Relaxed surfaces of MoAlGe (Fdd2)

Miller indices refer to the conventional cell with roughly a = 4.8 Å, b = 8.9 Å, c = 8.3 Å. A slab's termination, or an adsorbate's site, needn't be the most stable one. Unless it was free, the lattice is the bulk crystal's, which may come from another functional.

A (110) slab with N added as an adsorbate (20 Al, 20 Ge, 20 Mo and 1 N atoms), relaxed in r2SCAN with the first 36 atoms held:
61
Lattice="5.0391 8.3788 0 -5.0391 8.3788 0 0 0 23.0672" pbc="T T F"
Al -0.224 0.735 5.897
Ge -2.855 5.723 5.924
Ge 2.184 5.723 5.924
Al -0.224 9.114 5.897
Ge -0.258 3.69 5.965
Al -2.904 10.887 5.96
Al 2.135 10.887 5.96
Ge -0.258 12.069 5.965
Mo -0.293 6.362 6.136
Mo -0.293 14.741 6.136
Mo -2.719 8.294 6.204
Mo 2.321 8.294 6.204
Mo 1.181 4.106 8.121
Al -1.375 4.96 8.1
Ge -3.943 9.701 8.147
Ge 1.096 9.701 8.147
Mo -1.405 10.534 8.115
Mo 3.634 10.534 8.115
Mo 1.181 12.485 8.121
Al -1.375 13.339 8.1
Al -3.883 6.964 8.18
Al 1.156 6.964 8.18
Ge -1.358 7.663 8.216
Ge 3.681 7.663 8.216
Al 0 2.785 10.284
Ge 0 5.507 10.284
Mo -2.52 6.258 10.284
Mo 2.52 6.258 10.284
Mo 0 8.375 10.284
Al -2.52 9.151 10.284
Al 2.52 9.151 10.284
Al 0 11.164 10.284
Ge -2.52 11.879 10.284
Ge 2.52 11.879 10.284
Ge 0 13.886 10.284
Mo 0 16.754 10.284
Ge -3.678 7.647 12.327
Ge 1.349 7.648 12.343
Mo -1.166 4.11 12.431
Al -1.152 6.949 12.393
Al 3.877 6.978 12.407
Ge 3.913 9.702 12.413
Ge -1.097 9.752 12.377
Mo 1.373 10.532 12.438
Mo -1.143 12.522 12.401
Al 1.39 4.919 12.495
Mo -3.639 10.485 12.484
Al 1.393 13.338 12.479
Mo 2.661 8.351 14.337
Mo -2.46 8.333 14.426
Mo 0.287 6.328 14.45
Al -2.063 11.008 14.535
Mo 0.321 14.799 14.508
Ge -2.135 5.611 14.569
Ge 2.847 5.766 14.635
Al 2.773 10.976 14.603
Ge 0.274 12.092 14.63
Ge 0.218 3.694 14.686
Al 0.165 9.089 14.658
Al 0.03 1.04 14.761
N -3.982 8.018 15.501

A (110) slab with N added as an adsorbate (20 Al, 20 Ge, 20 Mo and 1 N atoms), relaxed in r2SCAN with the first 36 atoms held:
61
Lattice="5.0391 8.3788 0 -5.0391 8.3788 0 0 0 23.0672" pbc="T T F"
Al -0.224 0.735 5.897
Ge -2.855 5.723 5.924
Ge 2.184 5.723 5.924
Al -0.224 9.114 5.897
Ge -0.258 3.69 5.965
Al -2.904 10.887 5.96
Al 2.135 10.887 5.96
Ge -0.258 12.069 5.965
Mo -0.293 6.362 6.136
Mo -0.293 14.741 6.136
Mo -2.719 8.294 6.204
Mo 2.321 8.294 6.204
Mo 1.181 4.106 8.121
Al -1.375 4.96 8.1
Ge -3.943 9.701 8.147
Ge 1.096 9.701 8.147
Mo -1.405 10.534 8.115
Mo 3.634 10.534 8.115
Mo 1.181 12.485 8.121
Al -1.375 13.339 8.1
Al -3.883 6.964 8.18
Al 1.156 6.964 8.18
Ge -1.358 7.663 8.216
Ge 3.681 7.663 8.216
Al 0 2.785 10.284
Ge 0 5.507 10.284
Mo -2.52 6.258 10.284
Mo 2.52 6.258 10.284
Mo 0 8.375 10.284
Al -2.52 9.151 10.284
Al 2.52 9.151 10.284
Al 0 11.164 10.284
Ge -2.52 11.879 10.284
Ge 2.52 11.879 10.284
Ge 0 13.886 10.284
Mo 0 16.754 10.284
Ge -3.703 7.65 12.348
Mo -1.127 4.119 12.424
Al 1.422 5.05 12.415
Al -1.171 6.925 12.403
Al 3.866 6.973 12.397
Ge 1.33 7.684 12.353
Ge -1.123 9.69 12.396
Ge 3.969 9.741 12.383
Mo -3.617 10.539 12.443
Mo -1.163 12.468 12.435
Mo 1.397 10.482 12.5
Al 1.393 13.321 12.492
Mo -2.372 8.217 14.383
Mo 2.716 8.568 14.407
Mo 0.272 14.732 14.428
Ge 0.537 3.773 14.45
Mo 0.302 6.37 14.463
Al 0.123 9.049 14.607
Al 2.845 11.334 14.589
Ge 0.179 12.037 14.638
Ge -2.181 5.648 14.749
Al -2.128 10.803 14.651
Al 0.308 0.848 14.79
Ge 2.827 5.94 14.766
N 3.65 9.838 15.455

A (110) slab with N added as an adsorbate (20 Al, 20 Ge, 20 Mo and 1 N atoms), relaxed in r2SCAN with the first 36 atoms held:
61
Lattice="5.0391 8.3788 0 -5.0391 8.3788 0 0 0 23.0672" pbc="T T F"
Al -0.224 0.735 5.897
Ge -2.855 5.723 5.924
Ge 2.184 5.723 5.924
Al -0.224 9.114 5.897
Ge -0.258 3.69 5.965
Al -2.904 10.887 5.96
Al 2.135 10.887 5.96
Ge -0.258 12.069 5.965
Mo -0.293 6.362 6.136
Mo -0.293 14.741 6.136
Mo -2.719 8.294 6.204
Mo 2.321 8.294 6.204
Mo 1.181 4.106 8.121
Al -1.375 4.96 8.1
Ge -3.943 9.701 8.147
Ge 1.096 9.701 8.147
Mo -1.405 10.534 8.115
Mo 3.634 10.534 8.115
Mo 1.181 12.485 8.121
Al -1.375 13.339 8.1
Al -3.883 6.964 8.18
Al 1.156 6.964 8.18
Ge -1.358 7.663 8.216
Ge 3.681 7.663 8.216
Al 0 2.785 10.284
Ge 0 5.507 10.284
Mo -2.52 6.258 10.284
Mo 2.52 6.258 10.284
Mo 0 8.375 10.284
Al -2.52 9.151 10.284
Al 2.52 9.151 10.284
Al 0 11.164 10.284
Ge -2.52 11.879 10.284
Ge 2.52 11.879 10.284
Ge 0 13.886 10.284
Mo 0 16.754 10.284
Ge 1.334 7.648 12.344
Mo -1.16 4.072 12.436
Al -1.19 6.983 12.412
Al 3.861 6.958 12.386
Ge -3.707 7.653 12.366
Ge -1.082 9.739 12.409
Ge 3.913 9.69 12.439
Mo 1.406 10.563 12.423
Mo -1.132 12.525 12.432
Al 1.38 4.932 12.486
Mo -3.649 10.485 12.46
Al 1.411 13.362 12.487
Mo -2.362 8.474 14.332
Mo 2.67 8.248 14.368
Mo 0.262 14.739 14.432
Mo 0.266 6.334 14.462
Al 2.771 10.811 14.635
Al -1.944 11.102 14.581
Ge 0.392 12.086 14.645
Ge 0.004 3.77 14.732
Ge 2.835 5.677 14.677
Al 0.211 9.163 14.678
N -3.714 10.529 14.704
Al 0.094 0.694 14.764
Ge -2.25 5.944 14.767

A (110) slab with O added as an adsorbate (20 Al, 20 Ge, 20 Mo and 1 O atoms), relaxed in r2SCAN with the first 36 atoms held:
61
Lattice="5.0391 8.3788 0 -5.0391 8.3788 0 0 0 23.0672" pbc="T T F"
Al -0.224 0.735 5.897
Ge -2.855 5.723 5.924
Ge 2.184 5.723 5.924
Al -0.224 9.114 5.897
Ge -0.258 3.69 5.965
Al -2.904 10.887 5.96
Al 2.135 10.887 5.96
Ge -0.258 12.069 5.965
Mo -0.293 6.362 6.136
Mo -0.293 14.741 6.136
Mo -2.719 8.294 6.204
Mo 2.321 8.294 6.204
Mo 1.181 4.106 8.121
Al -1.375 4.96 8.1
Ge -3.943 9.701 8.147
Ge 1.096 9.701 8.147
Mo -1.405 10.534 8.115
Mo 3.634 10.534 8.115
Mo 1.181 12.485 8.121
Al -1.375 13.339 8.1
Al -3.883 6.964 8.18
Al 1.156 6.964 8.18
Ge -1.358 7.663 8.216
Ge 3.681 7.663 8.216
Al 0 2.785 10.284
Ge 0 5.507 10.284
Mo -2.52 6.258 10.284
Mo 2.52 6.258 10.284
Mo 0 8.375 10.284
Al -2.52 9.151 10.284
Al 2.52 9.151 10.284
Al 0 11.164 10.284
Ge -2.52 11.879 10.284
Ge 2.52 11.879 10.284
Ge 0 13.886 10.284
Mo 0 16.754 10.284
Ge -3.703 7.634 12.338
Ge 1.329 7.667 12.313
Al 1.424 5.04 12.379
Al -1.177 6.948 12.395
Al 3.857 6.982 12.419
Ge -1.127 9.699 12.409
Ge 3.953 9.712 12.383
Mo -1.16 12.481 12.448
Mo -1.121 4.111 12.452
Mo -3.635 10.521 12.482
Mo 1.393 10.472 12.508
Al 1.397 13.309 12.478
Mo 2.623 8.403 14.329
Mo 0.326 6.403 14.424
Mo -2.389 8.257 14.367
Mo 0.313 14.726 14.433
Ge 0.611 3.83 14.46
Al 2.855 11.23 14.559
Ge 0.222 12.041 14.648
Al 0.172 0.728 14.738
Ge -2.162 5.68 14.685
Ge 2.869 5.86 14.703
Al 0.114 9.101 14.656
Al -2.111 10.833 14.663
O 3.724 9.926 15.437

A (110) slab with O added as an adsorbate (20 Al, 20 Ge, 20 Mo and 1 O atoms), relaxed in r2SCAN with the first 36 atoms held:
61
Lattice="5.0391 8.3788 0 -5.0391 8.3788 0 0 0 23.0672" pbc="T T F"
Al -0.224 0.735 5.897
Ge -2.855 5.723 5.924
Ge 2.184 5.723 5.924
Al -0.224 9.114 5.897
Ge -0.258 3.69 5.965
Al -2.904 10.887 5.96
Al 2.135 10.887 5.96
Ge -0.258 12.069 5.965
Mo -0.293 6.362 6.136
Mo -0.293 14.741 6.136
Mo -2.719 8.294 6.204
Mo 2.321 8.294 6.204
Mo 1.181 4.106 8.121
Al -1.375 4.96 8.1
Ge -3.943 9.701 8.147
Ge 1.096 9.701 8.147
Mo -1.405 10.534 8.115
Mo 3.634 10.534 8.115
Mo 1.181 12.485 8.121
Al -1.375 13.339 8.1
Al -3.883 6.964 8.18
Al 1.156 6.964 8.18
Ge -1.358 7.663 8.216
Ge 3.681 7.663 8.216
Al 0 2.785 10.284
Ge 0 5.507 10.284
Mo -2.52 6.258 10.284
Mo 2.52 6.258 10.284
Mo 0 8.375 10.284
Al -2.52 9.151 10.284
Al 2.52 9.151 10.284
Al 0 11.164 10.284
Ge -2.52 11.879 10.284
Ge 2.52 11.879 10.284
Ge 0 13.886 10.284
Mo 0 16.754 10.284
Ge 1.352 7.645 12.336
Ge -3.68 7.659 12.339
Mo -1.176 4.11 12.438
Al -1.158 6.961 12.389
Al 3.884 6.974 12.402
Ge -1.103 9.705 12.398
Ge 3.919 9.708 12.405
Mo 1.386 10.542 12.437
Mo -1.153 12.489 12.42
Al 1.389 4.922 12.49
Mo -3.64 10.502 12.489
Al 1.381 13.359 12.482
Mo 2.668 8.342 14.329
Mo 0.292 6.335 14.434
Mo -2.381 8.309 14.404
Mo 0.331 14.814 14.474
Ge -2.141 5.651 14.603
Ge 2.861 5.781 14.632
Al 0.176 9.072 14.648
Al -2.048 10.961 14.562
Al 2.775 10.969 14.615
Ge 0.286 12.135 14.624
Ge 0.209 3.689 14.672
Al 0.033 1.007 14.75
O -4.006 8.16 15.577

A (110) slab (20 Al, 20 Ge and 20 Mo atoms), relaxed in r2SCAN with the first 36 atoms held:
60
Lattice="5.0391 8.3788 0 -5.0391 8.3788 0 0 0 23.0672" pbc="T T F"
Al -0.224 0.735 5.897
Ge -2.855 5.723 5.924
Ge 2.184 5.723 5.924
Al -0.224 9.114 5.897
Ge -0.258 3.69 5.965
Al -2.904 10.887 5.96
Al 2.135 10.887 5.96
Ge -0.258 12.069 5.965
Mo -0.293 6.362 6.136
Mo -0.293 14.741 6.136
Mo -2.719 8.294 6.204
Mo 2.321 8.294 6.204
Mo 1.181 4.106 8.121
Al -1.375 4.96 8.1
Ge -3.943 9.701 8.147
Ge 1.096 9.701 8.147
Mo -1.405 10.534 8.115
Mo 3.634 10.534 8.115
Mo 1.181 12.485 8.121
Al -1.375 13.339 8.1
Al -3.883 6.964 8.18
Al 1.156 6.964 8.18
Ge -1.358 7.663 8.216
Ge 3.681 7.663 8.216
Al 0 2.785 10.284
Ge 0 5.507 10.284
Mo -2.52 6.258 10.284
Mo 2.52 6.258 10.284
Mo 0 8.375 10.284
Al -2.52 9.151 10.284
Al 2.52 9.151 10.284
Al 0 11.164 10.284
Ge -2.52 11.879 10.284
Ge 2.52 11.879 10.284
Ge 0 13.886 10.284
Mo 0 16.754 10.284
Ge -3.682 7.662 12.35
Mo -1.18 4.107 12.443
Al -1.157 6.965 12.388
Al 3.881 6.965 12.388
Ge 1.357 7.663 12.35
Ge -1.095 9.702 12.417
Ge 3.944 9.701 12.417
Mo -1.179 12.485 12.443
Al 1.376 4.96 12.466
Mo -3.632 10.532 12.455
Mo 1.408 10.532 12.454
Al 1.376 13.34 12.465
Mo 0.294 6.359 14.43
Mo -2.323 8.298 14.362
Mo 2.716 8.298 14.363
Mo 0.295 14.738 14.431
Ge 0.26 3.689 14.596
Ge -2.184 5.727 14.647
Ge 2.855 5.727 14.648
Al -2.129 10.893 14.604
Al 2.908 10.892 14.606
Ge 0.263 12.07 14.594
Al 0.219 0.731 14.669
Al 0.219 9.11 14.669
